Relaxed crystal structures

LaCu3Zn2 (Cmcm), relaxed in r2SCAN:
{"group": "Cmcm", "cell": {"a": 9.732, "b": 8.201, "c": 5.062}, "sites": [["La", "4c", 0, 0.1908, 0.25], ["Cu", "4c", 0, 0.5688, 0.25], ["Cu", "8g", 0.1836, 0.7702, 0.25], ["Zn", "8e", 0.283, 0, 0]]}

La2CuSb4 (P-4m2), relaxed in r2SCAN:
{"group": "P-4m2", "cell": {"a": 4.431, "c": 9.99}, "sites": [["La", "2g", 0, 0.5, 0.2369], ["Cu", "1a", 0, 0, 0], ["Sb", "1c", 0.5, 0.5, 0.5], ["Sb", "1d", 0, 0, 0.5], ["Sb", "2g", 0, 0.5, 0.8697]]}
